Relaxed surfaces of MgTeO4 (P21/c)

Miller indices refer to the conventional cell with roughly a = 5.5 Å, b = 4.7 Å, c = 5.5 Å, beta = 112.5°. A slab's termination, or an adsorbate's site, needn't be the most stable one. Unless it was free, the lattice is the bulk crystal's, which may come from another functional.

A (121) slab (24 Mg, 96 O and 24 Te atoms), relaxed in r2SCAN with the first 60 atoms held:
144
Lattice="9.2788 0 0 -0.0498 15.4796 0 0 0 25.4961" pbc="T T F"
O 0.826 3.005 10.725
O 5.491 3.295 10.704
O 0.801 10.744 10.725
O 5.466 11.035 10.704
Te 4.615 4.918 10.885
Mg 9.254 4.918 10.885
Te 4.59 12.657 10.885
Mg 9.229 12.657 10.885
O 8.403 6.831 11.045
O 8.378 14.571 11.045
O 3.738 6.54 11.067
O 3.714 14.28 11.067
O 6.077 0.432 11.467
O 6.052 8.172 11.467
O 1.463 0.49 11.752
Te 2.301 2.277 11.817
Mg 6.94 2.277 11.817
O 1.438 8.23 11.752
Te 2.276 10.017 11.817
Mg 6.916 10.017 11.817
O 3.139 4.064 11.881
O 3.114 11.804 11.881
O 7.804 4.122 12.166
O 7.779 11.862 12.166
O 5.453 5.463 12.588
O 0.839 5.754 12.567
O 5.428 13.203 12.588
O 0.814 13.494 12.567
Mg 4.602 7.376 12.748
Te 9.242 7.376 12.748
Mg 4.577 15.116 12.748
Te 9.217 15.116 12.748
O 8.39 1.259 12.93
O 3.776 1.55 12.908
O 8.365 8.999 12.93
O 3.751 9.29 12.908
O 1.425 2.891 13.33
O 1.4 10.631 13.33
O 6.09 2.949 13.615
O 6.065 10.689 13.615
Mg 2.289 4.736 13.679
Te 6.928 4.736 13.679
O 7.766 6.523 13.744
Mg 2.264 12.476 13.679
Te 6.903 12.476 13.679
O 7.741 14.263 13.744
O 3.152 6.581 14.029
O 3.127 14.321 14.029
O 5.491 0.473 14.429
O 5.466 8.213 14.429
O 0.826 0.182 14.451
O 0.801 7.922 14.451
Te 4.615 2.095 14.611
Mg 9.254 2.095 14.611
Te 4.59 9.835 14.611
Mg 9.229 9.835 14.611
O 3.738 3.718 14.792
O 8.403 4.009 14.771
O 3.714 11.458 14.792
O 8.378 11.748 14.771
O 0.651 13.789 6.762
O 4.881 3.126 7.12
Te 4.667 8.045 7.246
O 3.984 9.729 7.243
O 6.999 10.99 7.223
O 8.583 1.853 7.338
O 7.931 10.037 7.328
Mg 9.136 15.409 7.444
O 5.986 3.459 7.739
O 1.267 11.106 7.823
Te 1.965 12.904 7.753
O 1.587 3.234 8.062
Te 2.299 5.001 8.099
O 3.333 7.104 8.148
Mg 7.103 4.997 8.374
O 7.613 6.914 8.358
Mg 7.052 12.706 8.384
O 7.692 14.572 8.403
O 5.529 0.582 8.814
O 0.814 8.595 8.751
O 1.015 0.728 8.911
Te 0.064 2.358 8.948
O 5.549 8.537 8.885
Te 0.003 10.196 8.989
Mg 4.684 2.284 9.146
Mg 4.401 10.308 9.15
O 8.512 4.046 9.158
O 3.789 4.367 9.165
O 3.886 12.224 9.167
O 8.401 11.807 9.325
O 1.412 13.523 9.428
O 1.394 5.769 9.506
O 6.03 5.793 9.868
Mg 2.248 7.59 9.89
O 6.089 13.513 9.944
Te 6.806 15.36 9.885
O 7.876 1.587 10.03
Te 6.953 7.603 9.95
O 7.809 9.337 10.031
Mg 2.246 15.218 10.095
O 3.195 1.63 10.322
O 3.118 9.386 10.293
O 6.034 5.383 15.174
O 6.061 13.106 15.203
Mg 6.933 7.275 15.401
O 1.353 5.426 15.466
O 1.37 13.155 15.465
Te 2.227 14.89 15.546
O 3.199 1.221 15.628
Te 2.373 7.133 15.611
O 3.09 8.98 15.552
Mg 6.932 14.903 15.606
O 7.835 1.244 15.99
O 7.767 8.97 16.068
O 0.778 10.686 16.171
O 5.441 2.646 16.331
O 0.717 2.967 16.338
O 5.294 10.269 16.329
Mg 4.779 12.185 16.346
Mg 4.545 4.729 16.35
Te 9.165 4.655 16.548
Te 9.176 12.296 16.507
O 8.214 6.285 16.585
O 3.631 13.956 16.611
O 3.7 6.431 16.682
O 8.366 13.898 16.745
O 1.616 0.099 17.138
Mg 2.126 2.016 17.122
O 1.488 7.921 17.093
Mg 2.127 9.786 17.112
O 5.847 15.389 17.348
Te 6.93 2.012 17.397
O 7.642 3.78 17.434
Te 7.215 9.588 17.743
O 7.912 11.387 17.673
O 3.243 3.554 17.757
Mg 0.043 7.084 18.052
O 0.646 5.161 18.158
O 1.248 12.456 18.168
O 2.181 11.503 18.273
O 5.195 12.764 18.253
Te 4.512 14.447 18.251
O 4.348 3.887 18.376
O 8.528 8.703 18.734

A (121) slab (24 Mg, 96 O and 24 Te atoms), relaxed in r2SCAN with the first 60 atoms held:
144
Lattice="9.2788 0 0 -0.0498 15.4796 0 0 0 25.4961" pbc="T T F"
O 0.826 3.005 10.725
O 5.491 3.295 10.704
O 0.801 10.744 10.725
O 5.466 11.035 10.704
Te 4.615 4.918 10.885
Mg 9.254 4.918 10.885
Te 4.59 12.657 10.885
Mg 9.229 12.657 10.885
O 8.403 6.831 11.045
O 8.378 14.571 11.045
O 3.738 6.54 11.067
O 3.714 14.28 11.067
O 6.077 0.432 11.467
O 6.052 8.172 11.467
O 1.463 0.49 11.752
Te 2.301 2.277 11.817
Mg 6.94 2.277 11.817
O 1.438 8.23 11.752
Te 2.276 10.017 11.817
Mg 6.916 10.017 11.817
O 3.139 4.064 11.881
O 3.114 11.804 11.881
O 7.804 4.122 12.166
O 7.779 11.862 12.166
O 5.453 5.463 12.588
O 0.839 5.754 12.567
O 5.428 13.203 12.588
O 0.814 13.494 12.567
Mg 4.602 7.376 12.748
Te 9.242 7.376 12.748
Mg 4.577 15.116 12.748
Te 9.217 15.116 12.748
O 8.39 1.259 12.93
O 3.776 1.55 12.908
O 8.365 8.999 12.93
O 3.751 9.29 12.908
O 1.425 2.891 13.33
O 1.4 10.631 13.33
O 6.09 2.949 13.615
O 6.065 10.689 13.615
Mg 2.289 4.736 13.679
Te 6.928 4.736 13.679
O 7.766 6.523 13.744
Mg 2.264 12.476 13.679
Te 6.903 12.476 13.679
O 7.741 14.263 13.744
O 3.152 6.581 14.029
O 3.127 14.321 14.029
O 5.491 0.473 14.429
O 5.466 8.213 14.429
O 0.826 0.182 14.451
O 0.801 7.922 14.451
Te 4.615 2.095 14.611
Mg 9.254 2.095 14.611
Te 4.59 9.835 14.611
Mg 9.229 9.835 14.611
O 3.738 3.718 14.792
O 8.403 4.009 14.771
O 3.714 11.458 14.792
O 8.378 11.748 14.771
O 0.641 13.785 6.768
O 5.916 4.122 7.01
Te 4.666 8.034 7.247
O 3.975 9.713 7.247
O 6.984 10.982 7.242
O 8.586 1.849 7.337
O 5.258 3.04 7.298
O 7.928 10.033 7.338
Mg 9.136 15.414 7.437
O 1.267 11.104 7.823
Te 1.958 12.902 7.754
O 1.596 3.234 8.071
Te 2.305 5.004 8.098
O 3.331 7.093 8.156
Mg 7.107 5.022 8.363
O 7.627 6.928 8.369
Mg 7.053 12.704 8.379
O 7.689 14.575 8.401
O 5.533 0.591 8.821
O 0.812 8.596 8.755
O 1.016 0.721 8.917
Te 0.067 2.353 8.94
O 5.545 8.53 8.887
Te -0.002 10.197 8.987
O 3.809 4.354 9.148
Mg 4.402 10.307 9.146
Mg 4.671 2.267 9.206
O 8.49 4.032 9.16
O 3.889 12.226 9.166
O 8.402 11.811 9.326
O 1.41 13.513 9.434
O 1.4 5.76 9.511
O 6.037 5.789 9.877
Mg 2.242 7.594 9.887
O 6.089 13.517 9.942
Te 6.817 15.356 9.89
O 7.874 1.584 10.03
Te 6.954 7.607 9.953
O 7.808 9.341 10.037
Mg 2.234 15.204 10.101
O 3.189 1.619 10.327
O 3.12 9.385 10.295
O 6.04 5.394 15.169
O 6.059 13.107 15.201
Mg 6.945 7.288 15.395
O 1.355 5.429 15.466
O 1.371 13.152 15.459
Te 2.225 14.886 15.543
O 3.192 1.224 15.619
Te 2.362 7.137 15.606
O 3.09 8.976 15.554
Mg 6.937 14.899 15.609
O 7.829 1.253 15.986
O 7.77 8.98 16.062
O 0.777 10.682 16.17
O 5.42 2.659 16.348
O 0.739 2.981 16.336
Mg 4.558 4.747 16.291
O 5.29 10.266 16.33
Mg 4.777 12.186 16.35
Te 9.182 12.296 16.509
Te 9.162 4.66 16.556
O 8.214 6.292 16.579
O 3.634 13.963 16.609
O 3.696 6.422 16.675
O 8.367 13.897 16.741
O 1.602 0.085 17.127
Mg 2.122 1.992 17.133
O 1.49 7.918 17.095
Mg 2.126 9.789 17.117
O 5.849 15.4 17.34
Te 6.924 2.009 17.398
O 7.633 3.779 17.425
Te 7.221 9.591 17.742
O 7.912 11.389 17.673
Mg 0.043 7.079 18.059
O 3.971 3.973 18.198
O 0.643 5.164 18.159
O 1.252 12.459 18.158
O 5.205 12.78 18.25
Te 4.513 14.459 18.249
O 2.195 11.51 18.254
O 3.313 2.891 18.486
O 8.538 8.708 18.728

A (011) slab (12 Mg, 48 O and 12 Te atoms), relaxed in r2SCAN:
72
Lattice="7.2641 0 0 -3.3063 10.6625 0 0 0 24.6827" pbc="T T F"
Te 2.761 8.579 7.144
Te 0.734 3.082 7.283
O 3.39 10.263 7.287
O 6.276 2.525 7.393
O -0.958 6.34 7.39
O 4.153 7.395 7.409
O 0.191 6.819 7.616
O 1.341 1.571 8.147
Mg 6.639 0.978 8.803
O 0.66 4.377 8.767
O -1.065 9.649 8.841
O 2.027 8.227 8.947
Mg 4.886 6.438 9.014
Mg 3.014 0.962 9.083
O 3.616 2.863 9.069
Mg 1.5 6.314 9.26
O 4.846 0.177 9.496
O 3.22 5.502 9.526
O 5.503 4.714 10.126
O 3.814 10.046 10.182
O -0.503 2.301 10.42
Te 3.682 3.967 10.539
O -2.086 7.635 10.517
Te 0.016 4.063 10.633
Te -1.591 9.445 10.601
Te 2.021 9.419 10.6
O 0.492 5.856 10.828
O 2.246 0.549 10.877
O 1.813 3.472 11.083
O 0.24 8.777 11.077
O 2.53 7.892 11.536
O 4.202 2.598 11.701
O 3.622 5.212 12.156
O 2.004 10.577 12.186
Mg 2.382 1.865 12.341
Mg 6.014 1.865 12.341
Mg 0.729 7.196 12.341
Mg 4.361 7.196 12.341
O -0.547 3.815 12.497
O -2.165 9.18 12.526
O 0.562 1.132 12.982
O -1.072 6.5 13.147
O 2.951 0.258 13.599
O 1.218 5.615 13.606
O 2.517 3.181 13.806
O 0.965 8.537 13.854
Te 1.441 10.329 14.049
Te 3.049 4.947 14.081
Te -0.564 4.973 14.082
Te -2.224 10.425 14.143
O 3.543 6.758 14.165
O 5.267 1.428 14.263
O 4.907 4.346 14.501
O 3.219 9.678 14.557
O -0.083 3.553 15.187
O -1.763 8.89 15.156
Mg -0.043 8.078 15.423
O 1.148 0.867 15.614
Mg 1.749 2.767 15.599
O -0.57 6.166 15.735
Mg 3.835 7.954 15.669
O 2.522 4.743 15.842
Mg 5.388 2.752 15.88
O 0.797 10.016 15.916
O 3.422 2.158 16.536
O 1.266 7.573 17.066
O 5.752 1.205 17.29
O 4.568 6.997 17.273
O 2.416 8.052 17.293
Te 4.029 0.648 17.4
O 5.332 4.129 17.396
Te -1.303 5.813 17.538

A (011) slab (12 Mg, 48 O and 12 Te atoms), relaxed in r2SCAN:
72
Lattice="7.2641 0 0 -3.3063 10.6625 0 0 0 24.6827" pbc="T T F"
Te 2.724 8.546 7.137
Te 0.807 3.058 7.3
O 3.491 10.172 7.328
O 6.355 2.473 7.357
O 4.028 7.275 7.355
O -0.549 8.275 7.818
O 1.399 1.549 8.189
O -0.41 7.072 8.37
O 0.633 4.401 8.741
Mg 6.697 0.94 8.777
O -1.004 9.591 8.83
O 3.657 2.908 9.001
Mg 4.915 6.475 8.953
O 2.081 8.223 8.998
Mg 3.114 1.031 9.093
Mg 1.435 6.34 9.23
O 4.889 0.17 9.484
O 3.212 5.532 9.523
O 5.511 4.741 10.135
O 3.858 10.06 10.216
O -0.506 2.302 10.408
Te 3.686 3.978 10.49
O -2.125 7.644 10.515
Te 0.021 4.062 10.629
Te 2.049 9.415 10.604
Te -1.589 9.415 10.684
O 2.281 0.512 10.814
O 0.55 5.824 10.866
O 1.822 3.437 11.045
O 0.245 8.756 11.052
O 2.54 7.924 11.594
O 4.188 2.624 11.684
O 3.586 5.233 12.134
O 1.978 10.596 12.174
Mg 2.382 1.865 12.341
Mg 6.014 1.865 12.341
Mg 0.729 7.196 12.341
Mg 4.361 7.196 12.341
O -0.521 3.797 12.508
O -2.128 9.16 12.549
O 0.576 1.106 12.999
O -1.083 6.468 13.088
O 2.942 0.293 13.637
O 1.213 5.637 13.631
O 0.908 8.568 13.817
O 2.483 3.218 13.869
Te 3.047 4.977 13.999
Te -0.592 4.977 14.079
Te 1.436 10.33 14.054
O 3.582 6.748 14.168
Te -2.228 10.414 14.193
O 5.269 1.428 14.275
O 4.863 4.332 14.467
O 3.21 9.651 14.548
O -0.126 3.56 15.199
O -1.754 8.86 15.159
Mg 0.022 8.052 15.453
Mg 1.65 2.699 15.59
O 1.107 0.822 15.682
O -0.624 6.169 15.685
Mg 3.806 7.917 15.729
Mg 5.331 2.79 15.905
O 2.462 4.801 15.853
O 0.825 9.991 15.941
O 1.868 7.32 16.312
O 3.364 2.181 16.494
O 2.007 6.117 16.865
O 5.673 1.257 17.326
O 4.693 7.117 17.328
Te 3.957 0.672 17.382
O 5.231 4.221 17.355
Te -1.266 5.846 17.546

A (131) slab (16 Mg, 64 O and 16 Te atoms), relaxed in r2SCAN:
96
Lattice="9.2788 0 0 4.6021 10.3673 0 0 0 26.8102" pbc="T T F"
O 3.681 7.177 7.273
O 5.131 0.523 8.081
O 3.507 3.405 8.162
O 10.729 5.702 8.225
O 0.611 0.244 8.341
Mg 5.248 6.782 8.344
O 6.046 5.092 8.459
O 8.36 3.755 8.632
Te 11.697 7.206 8.616
Te 4.56 2.093 8.778
Mg 9.257 2.086 8.832
O 12.098 9.085 8.946
O 10.084 7.83 9.684
O 5.411 8.144 9.736
O 6.005 2.677 9.767
Te 7.154 4.499 9.795
Mg 2.172 4.577 9.839
Te 4.489 9.782 9.818
O 3.412 6.307 9.911
O 1.46 2.666 9.975
Mg 9.465 9.718 10.016
O 3.675 1.093 10.116
O 7.819 6.285 10.081
O 8.274 1.013 10.189
O 1.393 0.033 11.091
O 5.559 5.052 11.081
O 10.155 5.361 11.193
Te 9.211 6.965 11.247
O 7.84 3.654 11.318
O 8.36 8.619 11.347
Te 2.243 1.752 11.397
O 3.253 3.487 11.431
Mg 4.677 7.016 11.383
O 10.666 10.338 11.42
Mg 6.989 1.824 11.469
O 13.024 8.88 11.497
O 10.697 7.644 12.422
O 10.153 2.333 12.616
O 5.538 2.582 12.629
Te 4.688 4.23 12.595
O 3.21 0.888 12.716
Mg 9.264 4.233 12.709
O 6.077 7.574 12.731
Mg 6.936 9.408 12.716
Te 11.587 9.379 12.717
O 3.757 5.821 12.78
O 8.398 6.148 12.845
O 7.816 0.771 13.034
O 6.115 4.903 13.777
O 10.135 9.893 13.965
O 5.496 10.221 14.03
Mg 4.667 1.441 14.101
O 10.72 4.786 14.095
Mg 11.597 6.633 14.094
Te 6.946 6.663 14.093
O 12.456 8.468 14.079
Te 9.242 1.445 14.215
O 8.393 3.092 14.181
O 3.778 3.341 14.194
O 7.835 8.398 14.388
Mg 6.941 3.85 15.341
O 5.509 7.161 15.313
O 1.399 2.187 15.379
Te 2.409 3.923 15.414
O 7.867 5.704 15.39
Mg 4.577 9.026 15.427
O 6.091 2.02 15.492
O 10.172 7.423 15.463
O 3.776 0.313 15.617
Te 9.322 9.076 15.563
O 8.372 0.622 15.73
O 3.259 5.641 15.719
O 5.657 4.661 16.621
O 10.256 4.581 16.694
O 10.714 9.757 16.729
O 3.192 3.008 16.835
Mg 9.067 6.323 16.794
O 5.842 9.734 16.9
Mg 2.48 1.097 16.971
Te 6.776 1.175 17.015
O 7.926 2.997 17.043
Te 4.765 6.259 16.992
O 3.843 7.898 17.074
O 8.449 8.212 17.127
O 6.435 6.957 17.864
Mg 4.674 3.588 17.978
Te 9.371 3.581 18.032
O 5.571 1.919 18.179
Te 6.836 8.835 18.194
O 7.884 0.582 18.351
O 4.041 5.431 18.469
Mg 13.284 9.259 18.466
O 1.145 2.269 18.648
O 7.804 10.339 18.586
O 8.8 5.151 18.729
O 5.572 8.865 19.537

A (210) slab (20 Mg, 80 O and 20 Te atoms), relaxed in r2SCAN:
120
Lattice="11.1219 0 0 3.4015 10.6707 0 0 0 25.5917" pbc="T T F"
Te 2.318 4.734 7.376
O 9.538 2.956 7.494
O 11.201 6.093 7.736
O 3.691 3.533 7.83
Mg 8.167 1.866 8.056
Mg 10.901 1.869 8.143
O 6.312 2.479 8.144
O 12.172 3.609 8.129
O 5.416 5.824 8.079
O 5.891 8.535 8.097
O 3.231 8.665 8.134
O 11.469 8.724 8.064
O 8.812 8.78 8.137
O 3.862 0.158 8.244
O 9.498 0.301 8.287
Mg 10.074 4.513 8.398
Mg 2.966 1.833 8.462
O 8.752 6.075 8.468
Te 10.101 7.392 8.5
O 6.396 1.059 8.559
Te 4.528 7.323 8.615
O 1.249 0.785 8.691
O 2.834 6.095 8.653
Mg 5.346 4.06 9.25
Te 7.295 9.341 9.271
Te 12.844 9.397 9.272
O 8.081 2.053 10.239
O 10.884 2.134 10.341
O 10.038 7.353 10.327
O 2.603 2.008 10.43
O 9.411 4.328 10.41
O 4.394 7.3 10.427
O 7.205 7.86 10.392
O 12.74 7.942 10.422
O 11.279 10.025 10.42
Te 6.597 0.831 10.543
O 5.308 2.318 10.542
Mg 8.299 6.11 10.476
Te 1.133 0.707 10.562
O 5.794 9.903 10.563
O 14.155 10.105 10.616
O 8.545 10.187 10.609
O 3.86 4.367 10.659
Mg 2.73 6.163 10.706
O 6.598 5.008 10.925
O 12.258 5.045 10.988
Te 9.433 2.833 11.501
Te 3.842 2.854 11.731
Mg 11.145 8.283 11.692
Mg 5.609 8.195 11.782
O 1.015 0.678 12.409
O 6.564 0.712 12.381
O 9.335 1.297 12.553
O 8.167 6.153 12.584
O 3.817 1.283 12.719
O 7.885 3.368 12.675
O 2.319 3.337 12.809
O 10.656 3.62 12.811
Te 6.641 4.9 12.796
Te 12.202 4.9 12.796
O 2.625 6.179 12.78
O 10.962 6.462 12.783
Mg 8.341 10.235 12.796
Mg 13.902 10.235 12.796
O 5.397 6.431 12.917
O 9.464 8.516 12.873
O 5.115 3.646 13.008
O 3.946 8.502 13.039
O 6.717 9.088 13.211
O 12.266 9.122 13.182
Mg 7.673 1.605 13.809
Mg 2.136 1.517 13.9
Te 9.439 6.945 13.861
Te 3.848 6.966 14.091
O 12.145 4.755 14.603
O 6.683 4.791 14.666
Mg 10.552 3.636 14.885
O 9.421 5.432 14.933
O 7.973 7.481 15.05
Te 6.685 8.968 15.048
Te 12.148 9.092 15.03
O 8.138 10.283 14.982
O 13.649 10.365 14.976
O 10.889 10.567 15.028
Mg 4.983 3.689 15.115
O 6.077 1.94 15.199
O 11.663 1.858 15.17
O 8.887 2.499 15.165
O 3.87 5.472 15.182
O 10.678 7.791 15.162
O 5.404 10.445 15.172
O 3.243 2.446 15.265
O 13.519 7.666 15.25
O 5.2 7.746 15.353
Te 0.437 0.403 16.319
Te 5.986 0.458 16.321
Mg 7.935 5.739 16.342
O 10.447 3.704 16.938
O 12.033 9.014 16.9
Te 8.753 2.477 16.977
O 6.886 8.74 17.033
Te 3.18 2.407 17.091
O 4.53 3.725 17.124
Mg 10.316 7.966 17.13
Mg 3.208 5.286 17.194
O 3.784 9.498 17.304
O 9.42 9.641 17.348
O 6.97 7.321 17.447
Mg 13.502 7.931 17.448
O 4.469 1.02 17.455
O 1.812 1.076 17.528
O 10.05 1.135 17.458
O 7.391 1.264 17.495
O 7.865 3.976 17.513
O 12.232 6.19 17.463
Mg 5.114 7.934 17.536
O 9.59 6.266 17.762
O 2.08 3.706 17.856
O 3.744 6.843 18.098
Te 10.964 5.065 18.216

A (210) slab (10 Mg, 40 O and 10 Te atoms), relaxed in r2SCAN with the first 26 atoms held:
60
Lattice="5.561 0 0 -2.1594 10.6707 0 0 0 27.3612" pbc="T T F"
O 5.053 2.195 11.347
O 3.831 7.034 11.429
O 2.272 1.611 11.669
Te -0.459 3.724 12.393
Mg 1.242 9.059 12.393
O 2.371 5.837 13.117
O 0.813 0.414 13.356
O -0.409 5.253 13.438
O 3.593 0.167 13.492
Te 2.322 1.677 13.52
O 1.05 3.187 13.547
Mg 4.023 7.012 13.52
O 2.893 8.772 13.602
O 3.831 2.94 13.683
O 0.113 8.188 13.923
Mg 1.242 4.965 14.647
Te 2.943 10.301 14.647
O 2.371 1.743 15.371
O -1.347 6.991 15.611
O 5.152 1.159 15.693
O 1.434 6.744 15.747
Mg 4.023 2.918 15.774
Te 0.162 8.254 15.774
O -1.109 9.763 15.802
O 2.893 4.678 15.856
O 1.671 9.517 15.938
O 0.546 1.313 6.34
Te 0.315 1.857 8.01
O -0.273 3.588 8.172
O 1.359 8.588 8.53
Mg 2.989 7.56 8.735
O -0.674 6.735 8.915
O 4.709 0.984 9.131
O 1.784 1.705 9.125
Mg 0.309 5.094 9.207
O -1.535 9.187 9.158
O 2.201 5.811 9.377
Te 0.013 8.324 9.714
Mg 3.429 2.214 10.183
Mg 0.86 0.575 10.705
O 0.151 9.748 10.955
O 3.614 4.246 11.131
O 0.808 4.574 11.095
O 1.113 7.422 11.165
Te 2.401 5.846 11.275
O 0.156 3.998 16.062
Te 2.936 6.218 16.937
Mg 1.364 0.756 16.965
O 0.184 8.351 17.591
O 3.989 3.011 17.806
Te 0.139 4.254 17.864
O 2.924 7.684 17.987
Mg 1.876 9.352 17.966
O 1.653 5.292 18.224
O -1.103 5.621 18.158
O 2.934 0.496 18.252
O 5.504 0.143 18.383
O 0.719 2.706 18.722
Te 4.356 1.499 18.936
O 4.145 1.866 20.651

A (210) slab (16 Mg, 64 O and 16 Te atoms), relaxed in r2SCAN with the first 24 atoms held:
96
Lattice="5.561 0 0 -2.1594 10.6707 0 0 0 34.1242" pbc="T T F"
O 2.371 1.743 15.371
O -1.347 6.991 15.611
O 5.152 1.159 15.693
O 1.434 6.744 15.747
Mg 4.023 2.918 15.774
Te 0.162 8.254 15.774
O -1.109 9.763 15.802
O 2.893 4.678 15.856
O 1.671 9.517 15.938
O 0.113 4.094 16.177
Mg 1.242 0.871 16.901
Te 2.943 6.207 16.901
O 0.212 8.32 17.625
O 4.214 2.897 17.865
O 2.992 7.736 17.947
O 1.434 2.65 18.001
Te 0.162 4.16 18.029
Mg 1.863 9.495 18.029
O 2.893 0.584 18.11
O -1.109 5.669 18.056
O 1.671 5.423 18.192
O 0.113 0 18.432
Te 2.943 2.113 19.156
Mg -0.917 7.448 19.156
O 0.751 1.378 6.307
Te 0.437 1.934 7.959
O -0.093 3.683 8.078
O 1.625 8.674 8.614
O -0.513 6.927 8.924
O 4.758 1.07 8.994
O 1.855 1.711 9.132
Mg 0.371 5.208 9.115
Mg 3.192 7.636 9.095
O 2.239 5.857 9.398
O -1.348 9.358 9.419
Te 0.254 8.458 9.767
Mg 3.515 2.14 10.174
Mg 1.004 0.528 10.658
O 0.789 4.578 11.045
O 0.527 9.852 11.01
O 3.623 4.255 11.12
O -0.407 2.177 11.328
Te 2.343 5.803 11.293
O 3.656 7.127 11.322
O 1 7.367 11.26
O 2.321 1.696 11.685
Te -0.462 3.718 12.356
Mg 1.236 8.944 12.587
O 2.336 5.797 13.146
O 0.849 0.374 13.33
O -0.429 5.25 13.4
Mg 4.019 7.001 13.431
O 3.609 0.158 13.499
Te 2.304 1.665 13.521
O 1.038 3.185 13.534
O 2.924 8.769 13.602
O 3.829 2.933 13.657
O 0.084 8.154 13.927
Te 2.966 10.318 14.631
Mg 1.224 4.949 14.651
O 0.221 4.234 19.879
O 2.032 9.493 20.121
O 2.992 3.644 20.193
Te 0.144 0.053 20.286
O 4.463 1.583 20.296
Mg 1.852 5.409 20.306
O -0.746 9.226 20.277
O 1.652 1.327 20.434
O 0.746 7.18 20.351
O 3.516 6.529 20.717
Mg 4.692 3.391 21.357
Te 0.783 8.691 21.434
O 0.189 0.133 22.155
O 2.01 5.364 22.437
Mg 1.827 1.292 22.457
O 2.304 8.167 22.547
O 0.833 10.231 22.484
O -0.773 5.062 22.575
Te 3.541 6.606 22.572
O 0.748 3.07 22.661
O -0.459 7.868 22.683
O 3.544 2.395 22.757
Te 0.754 4.574 23.765
Mg 2.606 9.835 23.758
O 3.569 6.762 24.38
O 1.831 1.379 24.526
Te 3.527 2.6 24.561
Mg -0.277 7.728 24.731
O 0.728 6.037 24.817
O 2.305 3.975 24.934
O -0.525 3.617 25.015
O -1.371 9.539 25.011
O 1.191 9.153 25.147
O 4.14 1.013 25.346
Te 0.063 10.542 25.664
O 2.039 0.297 27.368
